Relaxed structures from a DFT study of an N vacancy near the interface of SiO2 on Si3N4

They can include metastable forms and reference structures, such as a clean host or a free molecule. Learned potentials proposed many of the starting structures, and made any amorphous part.

A periodic cell (H11N80O75Si97, net moment 1 μB), relaxed in r2SCAN:
263
Lattice="11.3 0 0 0 11.3 0 0.0291 0.0511 25.4063" pbc="T T T"
O 6.297 10.12 0.127
Si 6.883 8.608 0.239
N 1.787 6.436 0.324
Si 3.219 9.693 0.29
O 10.525 10.576 0.305
O 8.955 5.924 0.379
N 10.716 7.844 0.414
Si 9.629 2.224 0.665
O 4.999 5.898 0.789
N 4.188 8.335 0.807
O 11.096 2.9 0.887
N 1.675 9.236 0.853
Si 1.17 1.98 1.035
Si 6.126 4.771 1.081
N 3.772 11.116 1.071
N 8.313 3.078 1.291
Si 3.481 3.803 1.319
Si 5.507 10.891 1.272
Si 10.002 6.605 1.404
N 6.267 1.018 1.607
O 2.56 2.513 1.676
N 5.088 3.488 1.725
N 9.259 0.838 1.804
N 6.634 7.947 1.82
Si 1.515 6.099 1.944
Si 10.622 11.105 1.87
N 11.189 5.476 1.985
Si 7.778 1.572 2.067
N 0.68 0.856 2.2
N 2.71 4.938 2.321
N 7.109 5.257 2.429
Si 5.032 8.391 2.362
Si 1.3 9.161 2.553
Si 5.518 2.13 2.722
Si 8.037 3.869 2.804
N 10.979 9.743 2.835
N 5.203 10.031 2.79
Si 7.393 6.902 2.941
N 9.149 7.096 2.891
H 10.263 9.031 2.934
Si 3.751 10.989 2.872
N 1.464 7.51 3.054
N 7.076 2.519 3.409
Si 10.972 4.588 3.447
H 3.619 6.852 3.433
N 2.376 10.151 3.495
N 4.304 1.233 3.624
N 0.871 3.399 3.726
N 9.489 3.813 3.743
N 4.395 7.453 3.663
Si 0.702 1.669 3.811
Si 2.377 4.213 3.832
H 9.73 1.881 4.075
N 10.449 1.26 4.417
Si 9.652 6.694 4.522
N 11.153 5.964 4.633
N 6.813 7.354 4.564
N 2.409 5.637 4.719
Si 1.335 6.887 4.705
N 1.949 1.113 4.886
N 3.432 3.492 4.97
Si 3.515 1.831 5.092
N 8.429 5.525 5.09
Si 5.228 7.173 5.136
Si 1.872 10.687 5.078
H 7.42 2.417 5.202
Si 9.018 3.996 5.465
N 0.299 10.4 5.644
Si 10.244 0.296 5.752
N 9.251 7.752 5.825
Si 3.302 4.949 5.944
Si 7.773 6.812 5.901
N 8.061 2.672 5.964
N 4.861 5.629 6.001
N 1.837 7.669 6.191
N 3.045 10.112 6.227
N 8.88 10.669 6.252
H 10.797 5.017 6.416
H 5.527 10.644 6.398
N 5.047 8.245 6.523
N 4.153 1.506 6.677
N 10.122 4.313 6.693
Si 3.339 8.489 6.776
Si 9.261 9.067 6.853
Si 4.258 11.102 6.951
N 10.686 0.839 7.29
Si 0.328 10.634 7.348
N 2.276 5.124 7.357
Si 5.784 5.231 7.414
N 6.994 6.514 7.375
Si 7.446 2.45 7.551
N 6.043 3.502 7.635
Si 1.822 6.749 7.712
N 7.675 9.128 7.713
Si 7.948 10.861 7.744
Si 6.317 8.098 7.818
N 6.763 0.829 7.921
N 10.722 9.272 7.898
N 1.598 0.224 8.11
Si 4.65 2.518 8.087
N 0.553 3.155 8.282
Si 10.213 3.787 8.28
N 3.159 7.642 8.299
Si 0.481 1.491 8.384
N 8.895 2.686 8.524
Si 1.943 4.041 8.637
N 4.178 10.817 8.679
N 4.892 5.493 8.832
N 3.242 3.053 8.891
N 0.556 6.901 8.89
Si 5.619 0.331 9.245
Si 0.192 8.555 9.22
N 8.802 11.121 9.219
Si 4.295 6.973 9.414
N 5.62 8.099 9.417
Si 2.553 10.959 9.39
Si 9.357 1.419 9.599
N 10.2 4.843 9.634
H 5.268 4.938 9.592
N 5.078 1.831 9.712
N 1.657 9.517 9.771
N 11.044 1.242 9.944
N 1.718 4.824 10.172
H 9.393 4.758 10.236
Si 0.248 5.727 10.208
Si 3.557 2.279 10.435
N 6.356 10.602 10.356
N 2.39 0.965 10.67
Si 7.958 11.155 10.712
N 10.848 8.639 10.802
Si 5.684 9.055 10.854
N 8.409 1.552 11.002
N 3.871 6.496 11.022
H 8.753 7 11.113
Si 0.616 0.846 11.338
Si 2.949 5.03 11.361
Si 1.117 9.177 11.351
N 3.69 3.466 11.735
N 11.201 6.278 11.838
Si 9.961 7.528 11.768
O 6.767 8.803 12.084
Si 3.872 7.831 12.161
N 0.834 10.62 12.158
N 2.079 8.083 12.31
N 8.557 10.753 12.29
Si 9.079 1.149 12.505
N 10.79 1.556 12.589
O 2.259 5.438 12.79
Si 1.215 6.67 12.901
O 5.412 4.97 12.971
Si 7.226 10.035 13.078
N 5.988 11.263 13.202
Si 4.509 3.629 13.313
N 9.627 8.21 13.3
O 3.273 10.344 13.283
H 10.184 9.045 13.458
Si 1.692 10.614 13.602
O 8.151 1.742 13.717
N 4.726 7.433 13.72
O 5.609 2.537 13.766
Si 5.944 6.181 13.918
O 7.466 6.829 13.931
O 1.538 0.811 14.147
Si 6.618 1.327 14.075
Si 0.224 1.776 14.101
Si 4.507 11.011 14.108
O 0.882 3.217 14.402
O 0.855 6.954 14.469
Si 8.438 8.033 14.513
O 3.467 3.695 14.601
N 7.543 9.504 14.692
O 1.109 9.573 14.678
O 10.466 1.345 15.242
O 6.035 5.36 15.325
Si 4.523 8.225 15.272
N 4.91 9.885 15.333
Si 1.423 8.158 15.408
Si 2.118 3.371 15.469
O 6.613 0.683 15.599
O 2.995 7.973 15.683
Si 6.501 10.337 15.835
O 9.168 7.891 15.953
O 2.242 1.965 16.331
O 5.534 7.566 16.398
O 1.578 4.537 16.503
Si 6.259 6.133 16.723
Si 10.282 1.836 16.769
O 10.516 3.412 16.878
O 10.492 5.907 16.867
O 0.797 8.277 16.886
O 8.786 1.516 17.239
Si 9.283 6.906 17.227
Si 0.132 4.668 17.284
O 7.784 6.258 17.272
O 6.566 10.089 17.437
Si 1.691 0.972 17.528
O 1.946 10.642 17.493
O 0.094 1.109 17.676
O 5.498 5.227 17.785
Si 1.219 9.295 18.091
O 4.803 2.833 18.352
Si 8.056 1.886 18.626
O 7.388 3.369 18.564
O 4.498 0.189 18.727
Si 5.888 3.985 18.729
O 9.629 7.583 18.672
O 11.104 9.745 18.747
O 2.407 1.597 18.825
Si 5.99 10.861 18.75
O 0.338 4.736 18.875
O 6.876 0.873 18.954
Si 3.983 1.679 19.143
O 2.123 8.433 19.153
Si 9.996 8.894 19.567
O 9.14 1.612 19.787
O 8.6 9.652 19.84
O 6.083 9.918 20.067
O 5.797 4.649 20.195
O 3.843 6.547 20.152
Si 0.707 4.867 20.437
Si 2.492 7.434 20.398
O 4.08 2.168 20.681
O 1.889 3.789 20.689
O 1.271 6.383 20.689
Si 7.437 9.881 20.961
Si 4.855 5.639 21.062
O 10.654 8.757 21.056
Si 9.033 1.027 21.3
O 10.682 4.515 21.347
Si 3.191 3.253 21.49
O 7.746 0.057 21.597
O 10.313 0.091 21.616
O 2.834 8.361 21.693
O 5.782 6.603 21.946
O 4.007 4.579 21.959
O 8.973 2.414 22.134
O 7.347 8.718 22.08
Si 10.883 9.972 22.14
O 1.164 10.252 22.377
Si 10.081 3.538 22.526
O 2.705 2.441 22.777
Si 6.83 7.39 22.882
Si 2.197 9.145 22.945
O 11.319 2.634 23.018
O 8.081 6.421 23.256
O 10.147 9.463 23.484
Si 1.456 2.901 23.664
O 1.48 4.586 23.714
O 9.397 4.325 23.771
O 1.261 8.102 23.768
O 3.687 6.525 23.998
O 3.244 9.751 24.041
Si 8.329 5.337 24.45
N 6.128 7.754 24.399
Si 2.551 5.476 24.563
H 9.502 1.79 24.704
O 1.569 1.844 24.891
O 6.917 4.724 25.015
Si 4.713 7.141 25.13
Si 9.971 9.259 25.072
O 3.363 4.208 25.174
O 8.45 8.888 25.337
Si 1.07 7.957 25.363

A periodic cell (H11N80O75Si97, net moment 1 μB), relaxed in r2SCAN:
263
Lattice="11.3 0 0 0 11.3 0 0.0291 0.0511 25.4063" pbc="T T T"
O 6.31 10.13 0.12
Si 6.889 8.613 0.231
N 1.805 6.453 0.329
Si 3.227 9.707 0.284
O 10.528 10.58 0.31
O 8.972 5.925 0.367
N 10.728 7.852 0.414
Si 9.643 2.232 0.668
O 5.004 5.911 0.79
N 4.199 8.349 0.801
O 11.104 2.915 0.902
N 1.685 9.249 0.853
Si 1.177 1.99 1.041
Si 6.132 4.784 1.08
N 3.785 11.128 1.065
N 8.321 3.083 1.279
Si 3.49 3.813 1.317
Si 5.52 10.901 1.264
Si 10.017 6.608 1.395
N 6.279 1.028 1.602
O 2.572 2.521 1.669
N 5.098 3.499 1.723
N 9.274 0.849 1.814
N 6.645 7.954 1.814
Si 1.532 6.113 1.948
Si 10.634 11.111 1.875
N 11.208 5.486 1.978
Si 7.789 1.581 2.063
N 0.693 0.863 2.205
N 2.725 4.948 2.325
N 7.124 5.265 2.421
Si 5.045 8.401 2.356
Si 1.316 9.172 2.554
Si 5.532 2.141 2.717
Si 8.053 3.876 2.792
N 10.994 9.751 2.84
N 5.217 10.041 2.783
Si 7.411 6.91 2.931
N 9.166 7.101 2.882
H 10.281 9.035 2.934
Si 3.766 11.002 2.866
N 1.484 7.523 3.058
N 7.091 2.531 3.403
Si 10.994 4.592 3.434
H 3.638 6.857 3.428
N 2.395 10.162 3.492
N 4.318 1.247 3.62
N 0.894 3.406 3.726
N 9.512 3.813 3.722
N 4.415 7.457 3.657
Si 0.724 1.676 3.816
Si 2.397 4.226 3.84
H 9.742 1.851 4.071
N 10.479 1.265 4.432
Si 9.68 6.699 4.511
N 11.179 5.97 4.623
N 6.837 7.349 4.557
N 2.432 5.652 4.723
Si 1.356 6.9 4.711
N 1.971 1.119 4.89
N 3.441 3.503 4.986
Si 3.535 1.841 5.093
N 8.466 5.524 5.081
Si 5.25 7.171 5.126
Si 1.904 10.692 5.08
H 7.441 2.425 5.2
Si 9.053 3.992 5.446
N 0.336 10.395 5.655
Si 10.291 0.298 5.767
N 9.282 7.755 5.819
Si 7.806 6.807 5.886
N 8.093 2.677 5.955
Si 3.312 4.966 5.957
N 4.876 5.635 6.004
N 1.859 7.682 6.201
N 3.084 10.117 6.22
N 8.929 10.669 6.255
H 10.852 4.989 6.389
H 5.566 10.655 6.381
N 5.077 8.246 6.51
N 4.186 1.512 6.672
N 10.175 4.285 6.664
Si 3.371 8.494 6.778
Si 9.308 9.065 6.86
Si 4.297 11.107 6.941
N 10.742 0.838 7.305
N 2.276 5.152 7.367
Si 5.809 5.235 7.41
N 7.028 6.507 7.355
Si 0.374 10.627 7.359
Si 7.487 2.456 7.543
N 6.08 3.51 7.627
Si 1.833 6.781 7.736
N 7.716 9.13 7.711
Si 7.997 10.865 7.739
Si 6.359 8.089 7.78
N 6.813 0.839 7.904
N 10.764 9.276 7.925
N 1.65 0.205 8.123
Si 4.679 2.536 8.072
N 0.588 3.143 8.288
Si 10.252 3.774 8.257
N 3.188 7.661 8.311
Si 0.54 1.478 8.405
N 8.937 2.679 8.52
Si 1.96 4.054 8.636
N 4.233 10.817 8.669
N 4.913 5.496 8.828
N 3.273 3.077 8.876
N 0.581 6.948 8.935
Si 5.667 0.359 9.211
N 8.875 11.128 9.201
Si 0.232 8.605 9.281
Si 4.322 6.975 9.427
N 5.688 8.062 9.367
Si 2.612 10.948 9.406
Si 9.42 1.423 9.605
N 10.22 4.845 9.598
H 5.271 4.924 9.584
N 5.111 1.848 9.695
N 1.695 9.532 9.819
N 11.109 1.232 9.976
H 9.353 4.865 10.115
N 1.705 4.83 10.166
Si 0.242 5.742 10.202
N 6.446 10.625 10.282
Si 3.583 2.287 10.412
N 2.451 0.97 10.659
Si 5.847 9.09 10.7
Si 8.027 11.151 10.684
N 10.899 8.723 10.881
N 8.459 1.534 11.002
N 3.883 6.468 11.036
H 8.785 7.102 11.032
Si 0.68 0.829 11.378
Si 2.926 5.025 11.356
O 4.352 9.02 11.383
Si 1.195 9.205 11.425
N 3.645 3.459 11.719
N 11.162 6.289 11.829
Si 9.966 7.581 11.77
O 6.814 8.724 11.973
Si 3.785 7.717 12.256
N 1.103 10.657 12.253
N 8.519 10.717 12.284
N 2.06 8.027 12.36
Si 9.038 1.106 12.535
N 10.771 1.466 12.626
O 2.217 5.424 12.786
Si 1.157 6.647 12.919
O 5.453 4.825 12.988
Si 7.18 9.949 13.02
N 5.846 11.089 13.118
Si 4.435 3.563 13.299
N 9.585 8.203 13.318
H 10.133 9.038 13.509
O 7.978 1.633 13.68
O 5.377 2.329 13.709
N 4.719 7.279 13.723
Si 4.322 10.425 13.727
Si 2.019 10.74 13.696
Si 5.965 6.054 13.917
O 7.46 6.753 13.896
Si 6.436 1.169 14.008
Si 0.193 1.76 14.129
O 1.549 0.877 14.236
O 0.811 3.228 14.427
O 0.79 6.993 14.472
Si 8.374 7.989 14.508
O 3.407 3.704 14.591
N 7.423 9.43 14.65
O 1.495 9.583 14.709
O 10.406 1.349 15.249
O 6.094 5.255 15.334
Si 4.486 8.044 15.289
N 4.742 9.729 15.268
Si 1.496 8.126 15.418
O 6.42 0.578 15.537
Si 2.067 3.385 15.475
O 3 7.654 15.759
Si 6.311 10.247 15.771
O 9.075 7.871 15.964
O 2.217 2.013 16.385
O 5.575 7.474 16.381
O 1.543 4.565 16.497
Si 6.284 6.043 16.73
Si 10.236 1.857 16.772
O 0.792 8.339 16.849
O 10.473 3.434 16.881
O 10.494 5.938 16.864
O 8.735 1.527 17.214
Si 9.257 6.893 17.237
Si 0.105 4.681 17.285
O 7.793 6.174 17.311
O 6.38 10.021 17.382
O 1.918 10.68 17.518
Si 1.65 1.005 17.558
O 0.049 1.135 17.682
O 5.471 5.173 17.78
Si 1.197 9.322 18.086
O 4.759 2.8 18.372
Si 8.004 1.844 18.611
O 7.338 3.324 18.598
Si 5.843 3.949 18.749
O 9.604 7.585 18.673
O 11.077 9.75 18.74
Si 5.913 10.813 18.723
O 4.433 0.167 18.78
O 6.842 0.799 18.882
O 2.353 1.605 18.875
O 0.315 4.737 18.875
O 2.098 8.443 19.14
Si 3.933 1.663 19.181
Si 9.973 8.898 19.562
O 9.092 1.57 19.767
O 8.577 9.659 19.825
O 6.054 9.88 20.045
O 5.757 4.641 20.201
O 3.824 6.557 20.151
Si 0.689 4.877 20.435
Si 2.472 7.447 20.388
O 4.058 2.173 20.71
O 1.873 3.804 20.697
O 1.252 6.395 20.681
Si 7.407 9.876 20.94
Si 4.831 5.648 21.065
O 10.631 8.761 21.051
Si 9 1.016 21.289
O 10.665 4.523 21.345
Si 3.171 3.269 21.505
O 7.705 0.054 21.581
O 10.282 0.087 21.617
O 2.819 8.376 21.682
O 5.774 6.605 21.941
O 3.981 4.598 21.972
O 8.96 2.412 22.11
O 7.338 8.717 22.066
Si 10.867 9.973 22.136
O 1.148 10.259 22.369
Si 10.064 3.536 22.514
O 2.688 2.457 22.791
Si 6.825 7.392 22.873
Si 2.19 9.16 22.939
O 11.305 2.64 23.015
O 8.079 6.426 23.248
O 10.146 9.464 23.486
Si 1.436 2.911 23.673
O 1.464 4.596 23.734
O 9.38 4.317 23.761
O 1.264 8.112 23.768
O 3.689 6.533 23.995
O 3.239 9.767 24.033
Si 8.329 5.343 24.443
N 6.131 7.761 24.393
Si 2.553 5.485 24.564
H 9.532 1.786 24.71
O 1.552 1.847 24.893
O 6.917 4.736 25.013
Si 4.716 7.15 25.126
Si 9.977 9.263 25.075
O 3.37 4.219 25.173
O 8.457 8.886 25.337
Si 1.081 7.969 25.364

A periodic cell (H11N80O75Si97, charge +1), relaxed in r2SCAN:
263
Lattice="11.3 0 0 0 11.3 0 0.0291 0.0511 25.4063" pbc="T T T"
O 6.293 10.144 0.127
Si 6.865 8.626 0.239
N 1.782 6.465 0.333
Si 3.204 9.72 0.286
O 10.503 10.592 0.322
O 8.973 5.912 0.368
N 10.707 7.866 0.428
Si 9.623 2.249 0.68
O 4.983 5.926 0.794
N 4.178 8.363 0.808
O 11.08 2.936 0.924
N 1.664 9.262 0.859
Si 1.152 2.009 1.051
Si 6.113 4.801 1.083
N 3.764 11.142 1.067
N 8.297 3.097 1.29
Si 3.471 3.827 1.319
Si 5.499 10.916 1.268
Si 9.998 6.615 1.402
N 6.258 1.042 1.611
O 2.55 2.538 1.677
N 5.079 3.514 1.727
N 9.256 0.867 1.829
N 6.621 7.968 1.827
Si 10.613 11.125 1.883
N 11.193 5.502 1.993
Si 1.516 6.126 1.951
Si 7.768 1.593 2.073
N 0.672 0.879 2.217
N 2.71 4.963 2.332
N 7.101 5.282 2.433
Si 5.022 8.418 2.363
Si 1.294 9.186 2.558
Si 5.512 2.157 2.721
Si 8.029 3.891 2.799
N 5.195 10.058 2.789
Si 7.389 6.925 2.942
N 9.144 7.106 2.898
H 10.262 9.047 2.933
N 10.975 9.766 2.853
Si 3.744 11.016 2.865
N 1.468 7.537 3.066
N 7.069 2.544 3.416
Si 10.974 4.607 3.443
H 3.62 6.879 3.453
N 2.375 10.176 3.499
N 4.296 1.26 3.624
N 0.875 3.422 3.742
N 9.488 3.837 3.734
N 4.395 7.484 3.68
Si 0.704 1.692 3.823
Si 2.379 4.238 3.842
H 9.715 1.846 4.071
N 10.46 1.282 4.449
Si 9.654 6.71 4.527
N 11.157 5.986 4.64
N 6.823 7.372 4.58
N 2.413 5.663 4.733
Si 1.336 6.912 4.709
N 1.95 1.135 4.906
N 3.433 3.516 4.987
Si 3.518 1.853 5.093
N 8.438 5.538 5.119
Si 5.238 7.197 5.142
Si 1.887 10.707 5.08
H 7.427 2.435 5.207
Si 9.035 4.003 5.453
N 0.321 10.401 5.665
Si 10.275 0.304 5.772
N 9.262 7.768 5.846
Si 7.784 6.829 5.916
N 8.078 2.685 5.966
Si 3.308 4.974 5.951
N 4.866 5.657 6.019
N 1.843 7.691 6.208
N 3.069 10.131 6.229
N 8.914 10.674 6.276
H 10.85 4.987 6.373
H 5.565 10.669 6.38
N 5.058 8.267 6.546
N 4.176 1.523 6.678
N 10.172 4.289 6.662
Si 3.346 8.51 6.781
Si 9.289 9.073 6.883
Si 4.293 11.116 6.938
N 10.729 0.843 7.314
N 2.281 5.152 7.372
Si 5.799 5.255 7.42
N 7.003 6.546 7.398
Si 0.36 10.634 7.365
Si 7.479 2.475 7.552
N 6.07 3.529 7.643
Si 1.822 6.775 7.724
Si 6.325 8.128 7.82
N 7.693 9.154 7.759
Si 7.99 10.887 7.753
N 6.804 0.854 7.92
N 10.752 9.285 7.943
N 1.638 0.207 8.134
Si 4.675 2.541 8.072
N 0.582 3.152 8.289
Si 10.247 3.791 8.254
N 3.166 7.662 8.315
Si 0.533 1.488 8.399
N 8.93 2.701 8.531
Si 1.958 4.053 8.632
N 4.235 10.823 8.677
N 4.913 5.517 8.848
N 3.267 3.075 8.885
N 0.576 6.935 8.932
Si 5.667 0.367 9.219
N 8.87 11.163 9.213
Si 0.234 8.59 9.272
Si 4.291 6.983 9.417
Si 2.611 10.949 9.399
N 5.603 8.132 9.45
Si 9.429 1.454 9.611
N 10.215 4.851 9.61
H 5.296 4.963 9.606
N 5.111 1.853 9.707
N 1.719 9.512 9.822
N 11.118 1.248 9.979
N 1.707 4.83 10.171
H 9.373 4.804 10.165
Si 0.242 5.738 10.204
N 6.456 10.648 10.316
Si 3.583 2.284 10.411
N 2.464 0.952 10.676
Si 8.052 11.19 10.701
Si 5.913 9.116 10.78
N 10.91 8.692 10.877
N 8.491 1.567 11.032
N 3.884 6.474 11.031
H 8.8 7.06 11.037
Si 0.696 0.83 11.369
Si 2.917 5.005 11.357
Si 1.193 9.186 11.413
N 3.642 3.457 11.724
N 11.183 6.281 11.844
Si 9.972 7.558 11.77
O 4.488 9.109 11.873
O 6.955 8.711 11.962
N 1.069 10.631 12.237
Si 3.766 7.569 12.326
N 8.638 10.729 12.269
N 2.09 8.037 12.393
Si 9.114 1.127 12.547
N 10.843 1.481 12.637
O 2.248 5.449 12.798
Si 1.157 6.649 12.942
O 5.528 4.746 12.979
Si 7.348 9.932 13.018
N 5.98 11.069 13.03
Si 4.461 3.525 13.288
N 9.585 8.181 13.318
Si 4.469 10.31 13.383
H 10.159 8.993 13.531
O 5.372 2.246 13.633
Si 2.078 10.708 13.603
O 8.036 1.612 13.706
N 4.678 7.114 13.75
Si 6 5.964 13.938
O 7.455 6.736 13.909
Si 6.484 1.149 13.967
O 1.75 0.901 14.106
Si 0.331 1.736 14.118
O 0.901 3.218 14.411
O 0.808 7.031 14.485
Si 8.396 7.951 14.528
O 3.476 3.683 14.606
N 7.488 9.424 14.649
O 1.617 9.607 14.699
N 4.775 9.604 14.935
O 10.587 1.266 15.258
Si 4.487 7.951 15.265
O 6.146 5.182 15.354
Si 1.523 8.159 15.436
O 6.373 0.53 15.476
Si 2.127 3.376 15.493
Si 6.261 10.198 15.665
O 3.012 7.652 15.81
O 9.1 7.838 15.971
O 5.613 7.436 16.33
O 2.214 1.984 16.382
O 1.61 4.569 16.496
Si 10.301 1.849 16.746
Si 6.322 6.007 16.737
O 10.554 3.427 16.791
O 0.786 8.396 16.835
O 10.543 5.928 16.86
O 8.773 1.574 17.126
Si 0.157 4.668 17.272
O 7.829 6.146 17.313
Si 9.297 6.864 17.251
O 6.134 9.959 17.264
O 1.927 10.692 17.55
Si 1.653 1.013 17.598
O 0.055 1.151 17.739
O 5.485 5.178 17.794
Si 1.198 9.335 18.11
O 4.743 2.811 18.388
Si 8.004 1.811 18.525
O 7.318 3.283 18.577
Si 5.859 10.785 18.648
O 6.871 0.711 18.669
O 9.64 7.558 18.68
O 4.414 0.19 18.807
Si 5.843 3.943 18.765
O 11.076 9.747 18.762
O 2.347 1.639 18.9
O 0.335 4.691 18.863
O 2.103 8.432 19.132
Si 3.925 1.683 19.214
Si 9.975 8.879 19.576
O 9.062 1.524 19.701
O 8.564 9.62 19.798
O 6.048 9.849 19.958
O 5.763 4.639 20.212
O 3.818 6.551 20.164
Si 0.687 4.866 20.43
Si 2.465 7.44 20.393
O 4.063 2.182 20.74
O 1.878 3.809 20.712
O 1.235 6.392 20.657
Si 7.379 9.865 20.891
Si 4.831 5.646 21.079
O 10.613 8.748 21.069
Si 8.97 1.007 21.238
O 10.652 4.518 21.322
O 7.658 0.059 21.501
Si 3.167 3.275 21.534
O 10.24 0.072 21.596
O 2.79 8.378 21.684
O 8.946 2.41 22.044
O 3.985 4.6 21.993
O 5.77 6.605 21.951
O 7.297 8.734 22.044
Si 10.839 9.975 22.144
O 1.121 10.266 22.37
Si 10.036 3.534 22.488
O 2.666 2.462 22.81
Si 6.81 7.413 22.878
Si 2.163 9.167 22.941
O 11.275 2.649 23.012
O 8.073 6.463 23.263
O 10.117 9.48 23.497
Si 1.403 2.922 23.677
O 9.331 4.315 23.725
O 1.439 4.607 23.736
O 1.235 8.123 23.773
O 3.665 6.546 23.999
O 3.214 9.773 24.035
Si 8.314 5.355 24.438
N 6.108 7.78 24.396
Si 2.529 5.497 24.567
H 9.517 1.804 24.721
O 1.514 1.861 24.902
O 6.901 4.758 25.018
Si 4.694 7.164 25.128
Si 9.953 9.274 25.086
O 3.346 4.232 25.177
Si 1.058 7.981 25.37
O 8.436 8.889 25.354
